Relaxed point defects in HgSc2F6 (Fd-3m)

Each is one defect in a periodic cell, named by the atoms that it adds and removes. Nearby atoms may have rearranged, and its site needn't be the most stable one. Unless it was free, the lattice is the bulk crystal's, which may come from another functional.

One interstitial H atom (F48HHg8Sc16, charge +1), loosely relaxed in r2SCAN+rVV10:
73
Lattice="0 10.8416 0 -10.8416 0 0 0 0 10.8416" pbc="T T T"
Sc -2.722 8.125 0.007
F -6.802 4.057 0.602
F -1.352 9.49 0.596
F -7.539 1.34 1.332
F -0.641 1.339 1.303
Hg -4.114 1.388 1.323
F -9.504 3.303 1.332
F -4.072 4.801 1.343
Hg -9.45 6.725 1.322
F -6.045 6.785 1.341
F -9.503 10.203 1.306
F -2.074 6.78 1.357
F -4.055 8.774 1.367
F -1.38 4.047 2.078
F -6.787 9.467 2.084
Sc -0.032 2.699 2.657
Sc -2.72 5.426 2.698
Sc -5.414 8.124 2.705
Sc -8.142 10.812 2.658
F -9.582 1.261 3.325
F -4.05 6.791 3.338
Hg -6.789 4.058 4.023
F -3.352 4.062 4.049
H -1.426 9.417 3.978
F -6.87 0.617 4.082
F -1.374 2.026 4.053
F -10.229 3.976 4.078
F -1.356 6.018 4.068
F -6.786 7.493 4.051
F -8.821 9.473 4.054
F -4.827 9.482 4.081
F -4.116 1.339 4.778
F -9.502 6.728 4.776
Hg -0.488 10.355 4.94
Sc -2.769 2.706 5.39
Sc -0.007 5.364 5.411
Sc -8.142 8.079 5.392
Sc -5.484 10.838 5.415
F -1.353 3.988 6.033
F -6.867 9.5 6.041
Hg -9.738 1.111 6.542
F -2.102 1.272 6.693
F -0.644 6.734 6.748
F -9.581 8.743 6.691
F -6.138 1.359 6.761
F -4.087 3.313 6.761
F -9.494 4.707 6.762
Hg -4.113 6.735 6.818
F -7.538 6.755 6.76
F -4.113 10.205 6.755
F -6.813 4.032 7.484
F -1.38 9.464 7.452
Sc -5.447 2.703 8.122
Sc -8.146 5.395 8.12
Sc -0.038 8.073 8.123
Sc -2.768 10.811 8.125
F -4.079 1.351 8.722
F -9.503 6.759 8.722
F -1.339 0.614 9.389
F -10.228 9.493 9.395
F -6.809 2.053 9.455
F -8.795 4.033 9.451
F -4.822 4.045 9.481
Hg -1.385 4.057 9.462
F -6.803 6.027 9.475
F -1.379 7.492 9.48
Hg -6.787 9.46 9.465
F -3.353 9.477 9.487
F -9.493 1.345 10.118
F -4.075 6.774 10.212
Sc -8.145 2.7 10.812
Sc -5.435 5.417 10.831
Sc -0.005 10.834 10.778

One interstitial H atom (F48HHg8Sc16, atomic moments summing to 0.5 μB), relaxed in r2SCAN+rVV10:
73
Lattice="0 10.8416 0 -10.8416 0 0 0 0 10.8416" pbc="T T T"
F -6.769 4.047 0.621
F -1.382 9.503 0.565
H -9.021 6.321 0.886
Hg -4.06 1.323 1.304
F -0.617 1.348 1.327
F -7.483 1.352 1.348
F -9.483 3.316 1.346
F -4.074 4.75 1.345
F -2.135 6.727 1.323
F -6.033 6.762 1.337
F -4.068 8.739 1.348
F -9.451 10.235 1.317
Hg -10.044 7.312 1.9
F -1.346 4.055 2.085
F -6.785 9.455 2.082
Sc -8.104 0.004 2.704
Sc -10.836 2.691 2.7
Sc -2.735 5.375 2.709
Sc -5.425 8.104 2.704
F -9.475 1.34 3.324
F -4.074 6.743 3.329
Hg -0.977 9.097 3.68
F -1.341 2.045 4.049
F -6.742 0.616 4.051
F -10.209 4.046 4.059
Hg -6.767 4.044 4.104
F -3.348 4.01 4.052
F -1.39 5.972 4.097
F -6.786 7.481 4.061
F -4.79 9.442 4.065
F -8.702 9.498 4.09
F -4.041 1.309 4.768
F -9.454 6.726 4.827
Sc -2.696 2.663 5.405
Sc -10.838 5.375 5.438
Sc -8.11 8.114 5.442
Sc -5.398 10.811 5.41
F -1.338 4.008 6.056
F -6.753 9.464 6.063
F -2.062 1.306 6.747
Hg -9.43 1.333 6.787
F -6.026 1.335 6.755
F -4.05 3.295 6.761
F -9.474 4.754 6.777
Hg -4.047 6.697 6.781
F -0.624 6.744 6.773
F -7.485 6.757 6.785
F -9.487 8.736 6.77
F -4.049 10.171 6.755
F -6.77 4.039 7.513
F -1.352 9.442 7.494
Sc -5.41 2.685 8.123
Sc -8.126 5.4 8.134
Sc -10.839 8.101 8.129
Sc -2.699 10.808 8.103
F -4.049 1.327 8.729
F -9.482 6.754 8.744
F -1.332 0.614 9.438
Hg -6.768 9.534 9.448
F -6.764 2.067 9.485
F -8.76 4.041 9.475
F -4.784 4.034 9.485
Hg -1.396 4.039 9.454
F -6.765 6.025 9.476
F -1.349 7.483 9.497
F -10.206 9.449 9.493
F -3.35 9.464 9.459
F -9.473 1.349 10.181
F -4.074 6.759 10.181
Sc -10.832 0.004 10.806
Sc -8.125 2.702 10.835
Sc -5.419 5.399 10.831
Sc -2.734 8.117 10.817

One interstitial H atom (F96HHg16Sc32, charge -1), loosely relaxed in r2SCAN+rVV10:
145
Lattice="-10.8416 0 10.8416 0 10.8416 10.8416 -10.8416 10.8416 0" pbc="T T T"
Sc -10.843 10.839 0.005
F -0.629 1.357 1.36
F -4.072 4.793 1.352
F -6.053 6.787 1.35
F -9.486 10.218 1.364
Sc -8.137 10.848 2.725
F -4.067 6.785 3.337
F -9.494 12.206 3.35
F -6.79 7.491 4.048
Hg -6.722 4.06 4.061
F -3.343 4.073 4.064
F -8.781 9.478 4.055
Hg -12.195 9.59 4.064
F -12.205 12.947 4.061
F -4.063 1.36 4.794
F -9.52 6.745 4.825
Sc -2.714 2.719 5.422
Sc -8.161 8.103 5.409
Sc -16.26 10.841 5.421
F -6.773 9.486 5.97
F -12.206 14.92 6.042
F -9.521 4.818 6.744
F -11.449 6.748 6.741
F -6.044 1.356 6.779
F -4.063 3.353 6.778
F -7.491 6.785 6.786
Hg -4.061 6.784 6.778
F -0.636 6.784 6.771
F -9.482 8.774 6.782
F -14.899 10.218 6.775
F -4.069 10.204 6.782
F -12.915 12.209 6.773
Hg -9.487 12.205 6.781
F -6.063 12.192 6.782
F -9.496 15.63 6.769
F -6.788 4.048 7.494
F -12.209 9.481 7.484
Sc -5.419 2.715 8.135
Sc -8.162 5.407 8.104
Sc -10.858 8.103 8.101
Sc -0.004 8.134 8.134
Sc -13.54 10.849 8.128
Sc -8.138 16.254 8.127
F -9.485 6.781 8.772
F -14.903 12.198 8.753
F -4.071 12.194 8.771
F -9.489 17.616 8.752
Hg -12.195 14.909 9.401
F -8.773 4.043 9.474
F -6.779 5.97 9.491
F -12.22 7.492 9.472
Hg -17.605 9.489 9.496
F -14.18 9.497 9.483
F -10.293 9.486 9.489
Hg -6.777 9.484 9.479
F -3.257 9.487 9.488
F -12.21 11.491 9.499
F -17.612 12.913 9.494
F -6.78 13.004 9.485
F -15.616 14.888 9.505
F -8.782 14.924 9.498
F -12.177 18.328 9.502
Hg -12.199 4.062 9.554
F -9.479 1.348 10.224
F -14.92 6.791 10.213
F -4.073 6.784 10.204
F -9.482 12.189 10.2
Sc -13.556 8.139 10.839
Sc -18.971 13.554 10.846
Sc -5.429 16.267 10.838
Sc -10.856 10.87 10.872
Sc -8.163 13.566 10.87
Sc -16.234 16.248 10.874
Sc -13.537 18.944 10.872
F -12.219 9.503 11.486
F -17.6 14.885 11.49
F -6.798 14.933 11.481
F -12.173 20.309 11.489
F -9.488 3.35 12.201
F -12.929 6.784 12.194
Hg -9.499 6.774 12.205
F -6.06 6.78 12.197
F -14.918 8.769 12.189
F -4.067 8.77 12.197
F -9.483 10.201 12.195
F -18.35 12.197 12.204
Hg -14.884 12.22 12.229
F -11.445 12.227 12.23
F -7.493 12.19 12.189
Hg -4.055 12.201 12.21
F -9.523 14.15 12.228
F -14.876 15.661 12.233
F -12.952 17.581 12.228
Hg -9.511 17.597 12.23
F -12.199 14.905 12.63
F -12.199 4.073 12.925
F -17.623 9.495 12.929
F -6.777 9.485 13.005
Sc -13.56 5.43 13.545
Sc -10.844 2.716 13.552
Sc -16.266 8.139 13.553
Sc -8.16 10.871 13.568
Sc -16.232 18.944 13.57
Sc -10.947 13.652 13.657
Sc -13.451 16.16 13.658
F -9.52 12.229 14.158
F -14.873 17.586 14.159
F -12.204 6.046 14.902
Hg -12.194 9.42 14.908
F -15.617 9.502 14.89
F -8.771 9.505 14.933
F -17.608 11.492 14.896
F -6.787 11.483 14.927
F -12.205 12.621 14.901
F -21.064 14.916 14.904
Hg -17.708 14.911 14.908
F -14.483 14.908 14.907
H -12.196 14.9 14.926
F -9.917 14.912 14.901
F -12.191 17.191 14.9
F -17.603 18.331 14.931
F -15.617 20.315 14.929
F -9.494 6.785 15.629
F -14.875 12.232 15.663
Sc -16.232 10.873 16.249
Sc -13.448 13.66 16.159
Sc -10.949 16.159 16.16
Sc -10.847 5.431 16.259
Sc -8.13 8.133 16.262
F -17.614 20.326 16.904
F -12.202 14.914 17.199
F -9.483 8.76 17.623
F -12.947 12.233 17.586
Hg -9.509 12.222 17.604
F -14.878 14.157 17.584
F -18.35 17.613 17.615
Hg -14.885 17.6 17.605
F -12.176 9.504 18.334
F -17.609 14.923 18.326
Sc -13.536 10.874 18.945
Sc -16.235 13.568 18.943
F -12.175 11.483 20.318
F -15.626 14.933 20.311
F -17.628 16.9 20.324
F -21.044 20.324 20.334
